Relaxed structures: P63/mmc WS2(0001) on R-3m NaInSe2(11-20)

11 cells of WS2(0001) on 2 of NaInSe2(11-20), with [14-50] along [2-201]; the film is strained by +0.6% and −1.1% in the plane and +0.7% along its normal. The learned potential PET-MAD placed the film on the substrate, for up to three pairs of terminations. DFT then relaxed up to 6 Å on each side of the interface, with the rest of the substrate held and the rest of the film rigid, and the same atoms of each slab alone.

The interface (24 In, 24 Na, 88 S, 48 Se and 44 W atoms), relaxed in r2SCAN+rVV10:
228
Lattice="-4.5951 6.8974 0 -9.1903 -6.8974 0 0 0 60.48" pbc="T T F"
Se -10.128 -4.847 6.802
Se -5.965 -2.043 6.802
Se -7.83 2.05 6.802
Se -3.667 4.854 6.802
Na -10.34 -0.006 6.965
Na -3.448 -0.006 6.965
In -8.045 -3.448 7.392
In -5.747 3.45 7.392
In -4.6 -3.446 8.706
In -2.302 3.451 8.706
Na -6.899 0.001 8.768
Na -0.006 0.001 8.768
Se -9.313 -1.775 8.996
Se -2.421 -1.775 8.996
Se -11.367 1.77 8.991
Se -4.474 1.77 8.991
Se -10.29 -4.936 10.888
Se -5.794 -1.965 10.888
Se -7.992 1.962 10.888
Se -3.496 4.933 10.888
In -8.043 -3.447 11
Na -10.341 -0.001 11.04
Na -3.449 -0.001 11.04
In -5.746 3.45 11
Se -6.893 -4.995 12.923
In -4.595 -3.449 12.923
Se -9.19 -1.903 12.923
Na -6.893 0 12.923
Na 0 0 12.923
Se -4.595 1.903 12.923
In -2.298 3.449 12.923
Se -6.893 4.995 12.923
Se -10.339 -4.995 14.913
In -8.041 -3.449 14.913
Se -5.744 -1.903 14.913
Na -10.339 0 14.913
Na -3.446 0 14.913
Se -8.041 1.903 14.913
In -5.744 3.449 14.913
Se -3.446 4.995 14.913
Se -6.893 -4.995 16.903
In -4.595 -3.449 16.903
Se -9.19 -1.903 16.903
Na -6.893 0 16.903
Na 0 0 16.903
Se -4.595 1.903 16.903
In -2.298 3.449 16.903
Se -6.893 4.995 16.903
Se -10.339 -4.995 18.892
In -8.041 -3.449 18.892
Se -5.744 -1.903 18.892
Na -10.339 0 18.892
Na -3.446 0 18.892
Se -8.041 1.903 18.892
In -5.744 3.449 18.892
Se -3.446 4.995 18.892
Se -6.893 -4.995 20.882
In -4.595 -3.449 20.882
Se -9.19 -1.903 20.882
Na -6.893 0 20.882
Na 0 0 20.882
Se -4.595 1.903 20.882
In -2.298 3.449 20.882
Se -6.893 4.995 20.882
Se -10.339 -4.995 22.872
In -8.041 -3.449 22.872
Se -5.744 -1.903 22.872
Na -10.339 0 22.872
Na -3.446 0 22.872
Se -8.041 1.903 22.872
In -5.744 3.449 22.872
Se -3.446 4.995 22.872
In -11.485 -3.447 24.81
Na -13.78 0.001 24.754
Na -6.894 -0.003 24.756
In -9.189 3.448 24.81
Se -6.847 -4.948 24.885
Se -9.231 -1.95 24.884
Se -4.55 1.947 24.882
Se -6.933 4.945 24.883
Se -10.227 -5.147 26.802
Se -5.847 -1.755 26.806
Se -7.932 1.743 26.807
Se -3.549 5.146 26.801
In -8.038 -3.451 26.997
Na -10.338 -0.001 27.005
Na -3.443 0 26.99
In -5.738 3.44 26.988
In -11.474 -3.446 28.392
In -9.196 3.44 28.396
Se -6.706 -4.85 28.911
Se -9.374 -2.051 28.906
Se -4.383 2.054 28.898
Se -7.089 4.838 28.883
Na -6.864 0.007 28.993
Na -4.627 6.871 28.988
S -8.054 -3.473 31.983
S -5.131 -2.225 31.982
S -10.57 -1.588 31.994
S -2.208 -0.951 32.006
S -7.635 -0.337 31.991
S -13.071 0.285 31.987
S -4.714 0.901 32.008
S -10.131 1.538 32
S -1.796 2.169 31.983
S -7.219 2.787 31.985
S -4.303 4.056 31.986
W -9.168 -4.925 33.549
W -3.316 -2.426 33.549
W -6.247 -3.683 33.553
W -11.68 -3.047 33.554
W -8.756 -1.804 33.55
W -5.824 -0.549 33.566
W -11.254 0.085 33.558
W -2.905 0.713 33.57
W -8.331 1.339 33.568
W -5.409 2.589 33.553
W -4.997 5.726 33.565
S -8.057 -3.474 35.121
S -5.127 -2.23 35.12
S -10.564 -1.594 35.124
S -2.212 -0.969 35.132
S -7.641 -0.348 35.123
S -13.07 0.294 35.118
S -4.719 0.915 35.133
S -10.146 1.543 35.129
S -1.786 2.177 35.121
S -7.216 2.8 35.124
S -4.297 4.048 35.124
S -9.165 -4.918 38.248
S -6.24 -3.664 38.248
S -11.671 -3.037 38.248
S -3.316 -2.41 38.248
S -8.747 -1.783 38.248
S -5.823 -0.529 38.248
S -11.253 0.098 38.248
S -2.898 0.725 38.248
S -8.329 1.352 38.248
S -5.405 2.606 38.248
S -4.987 5.741 38.248
W -8.053 -3.459 39.813
W -5.128 -2.205 39.813
W -10.559 -1.578 39.813
W -2.204 -0.951 39.813
W -7.635 -0.324 39.813
W -13.065 0.303 39.813
W -4.711 0.93 39.813
W -10.141 1.557 39.813
W -1.786 2.184 39.813
W -7.217 2.811 39.813
W -4.293 4.065 39.813
S -9.165 -4.918 41.378
S -6.241 -3.664 41.378
S -11.671 -3.037 41.378
S -3.317 -2.41 41.378
S -8.747 -1.783 41.378
S -5.823 -0.529 41.378
S -11.254 0.098 41.378
S -2.899 0.725 41.378
S -8.329 1.352 41.378
S -5.405 2.606 41.378
S -4.988 5.741 41.378
S -8.054 -3.456 44.5
S -5.13 -2.201 44.5
S -10.56 -1.575 44.5
S -2.206 -0.948 44.5
S -7.636 -0.32 44.5
S -13.067 0.307 44.5
S -4.712 0.934 44.5
S -10.143 1.561 44.5
S -1.788 2.188 44.5
S -7.218 2.815 44.5
S -4.294 4.069 44.5
W -9.166 -4.915 46.065
W -6.242 -3.66 46.065
W -11.672 -3.034 46.065
W -3.318 -2.406 46.065
W -8.748 -1.779 46.065
W -5.824 -0.525 46.065
W -11.255 0.102 46.065
W -2.9 0.729 46.065
W -8.331 1.356 46.065
W -5.406 2.61 46.065
W -4.989 5.745 46.065
S -8.053 -3.456 47.63
S -5.129 -2.202 47.63
S -10.56 -1.575 47.63
S -2.205 -0.948 47.63
S -7.636 -0.321 47.63
S -13.066 0.306 47.63
S -4.711 0.933 47.63
S -10.142 1.56 47.63
S -1.787 2.187 47.63
S -7.218 2.814 47.63
S -4.294 4.068 47.63
S -9.17 -4.921 50.684
S -6.246 -3.666 50.684
S -11.677 -3.039 50.684
S -3.322 -2.412 50.684
S -8.752 -1.785 50.684
S -5.828 -0.531 50.684
S -11.259 0.096 50.684
S -2.904 0.723 50.684
S -8.335 1.35 50.684
S -5.411 2.604 50.684
S -4.993 5.739 50.684
W -8.059 -3.463 52.248
W -5.135 -2.209 52.248
W -10.565 -1.582 52.248
W -2.21 -0.955 52.248
W -7.641 -0.328 52.248
W -13.072 0.299 52.248
W -4.717 0.926 52.248
W -10.147 1.553 52.248
W -1.793 2.18 52.248
W -7.223 2.807 52.248
W -4.299 4.061 52.248
S -9.17 -4.922 53.812
S -6.245 -3.668 53.812
S -11.676 -3.041 53.812
S -3.321 -2.414 53.812
S -8.752 -1.787 53.812
S -5.828 -0.533 53.812
S -11.258 0.094 53.812
S -2.904 0.721 53.812
S -8.334 1.348 53.812
S -5.41 2.602 53.812
S -4.992 5.737 53.812

The strained slab of P63/mmc WS2(0001) alone (88 S and 44 W atoms), relaxed in r2SCAN+rVV10:
132
Lattice="-4.5951 6.8974 0 -9.1903 -6.8974 0 0 0 35.84" pbc="T T F"
S -8.048 -3.478 7.048
S -5.124 -2.224 7.048
S -10.554 -1.597 7.048
S -2.2 -0.97 7.048
S -7.63 -0.343 7.048
S -13.061 0.285 7.048
S -4.706 0.911 7.048
S -10.137 1.539 7.048
S -1.782 2.165 7.048
S -7.212 2.793 7.048
S -4.288 4.047 7.048
W -9.162 -4.937 8.612
W -6.238 -3.683 8.612
W -11.668 -3.056 8.612
W -3.314 -2.429 8.612
W -8.744 -1.802 8.612
W -5.82 -0.548 8.612
W -11.251 0.079 8.612
W -2.896 0.706 8.613
W -8.326 1.333 8.612
W -5.402 2.587 8.612
W -4.984 5.722 8.613
S -8.05 -3.478 10.177
S -5.125 -2.224 10.177
S -10.556 -1.597 10.177
S -2.202 -0.97 10.177
S -7.632 -0.343 10.177
S -13.063 0.284 10.177
S -4.708 0.911 10.177
S -10.138 1.538 10.177
S -1.784 2.165 10.177
S -7.214 2.792 10.177
S -4.29 4.046 10.177
S -9.167 -4.944 13.229
S -6.243 -3.69 13.229
S -11.674 -3.063 13.229
S -3.319 -2.436 13.229
S -8.749 -1.809 13.229
S -5.825 -0.555 13.229
S -11.256 0.072 13.229
S -2.901 0.699 13.229
S -8.332 1.326 13.229
S -5.408 2.58 13.229
S -4.99 5.715 13.229
W -8.055 -3.485 14.793
W -5.131 -2.231 14.793
W -10.562 -1.604 14.793
W -2.207 -0.977 14.793
W -7.638 -0.35 14.793
W -13.068 0.277 14.793
W -4.713 0.904 14.793
W -10.144 1.531 14.793
W -1.789 2.158 14.793
W -7.22 2.785 14.793
W -4.296 4.039 14.793
S -9.168 -4.944 16.358
S -6.243 -3.69 16.358
S -11.674 -3.063 16.358
S -3.319 -2.436 16.358
S -8.75 -1.809 16.358
S -5.826 -0.555 16.358
S -11.256 0.072 16.358
S -2.902 0.699 16.358
S -8.332 1.326 16.358
S -5.408 2.58 16.358
S -4.99 5.715 16.358
S -8.057 -3.482 19.48
S -5.133 -2.228 19.48
S -10.563 -1.6 19.48
S -2.208 -0.974 19.48
S -7.639 -0.346 19.48
S -13.069 0.281 19.48
S -4.715 0.908 19.48
S -10.145 1.535 19.48
S -1.791 2.162 19.48
S -7.221 2.789 19.48
S -4.297 4.043 19.48
W -9.169 -4.941 21.045
W -6.245 -3.687 21.045
W -11.675 -3.059 21.045
W -3.32 -2.432 21.045
W -8.751 -1.805 21.045
W -5.827 -0.551 21.045
W -11.258 0.076 21.045
W -2.903 0.703 21.045
W -8.333 1.33 21.045
W -5.409 2.584 21.045
W -4.991 5.719 21.045
S -8.056 -3.482 22.61
S -5.132 -2.228 22.61
S -10.562 -1.601 22.61
S -2.208 -0.974 22.61
S -7.638 -0.347 22.61
S -13.069 0.28 22.61
S -4.714 0.907 22.61
S -10.145 1.534 22.61
S -1.79 2.161 22.61
S -7.22 2.788 22.61
S -4.296 4.042 22.61
S -9.173 -4.947 25.664
S -6.249 -3.692 25.664
S -11.679 -3.066 25.664
S -3.325 -2.438 25.664
S -8.755 -1.811 25.664
S -5.831 -0.557 25.664
S -11.262 0.07 25.664
S -2.907 0.697 25.664
S -8.338 1.324 25.664
S -5.413 2.578 25.664
S -4.995 5.713 25.664
W -8.061 -3.489 27.228
W -5.137 -2.235 27.228
W -10.568 -1.608 27.228
W -2.213 -0.981 27.228
W -7.644 -0.354 27.228
W -13.074 0.273 27.228
W -4.72 0.9 27.228
W -10.15 1.527 27.228
W -1.795 2.154 27.228
W -7.226 2.781 27.228
W -4.302 4.035 27.228
S -9.172 -4.948 28.792
S -6.248 -3.694 28.792
S -11.679 -3.067 28.792
S -3.324 -2.44 28.792
S -8.755 -1.813 28.792
S -5.83 -0.559 28.792
S -11.261 0.068 28.792
S -2.906 0.695 28.792
S -8.337 1.322 28.792
S -5.413 2.576 28.792
S -4.995 5.711 28.792
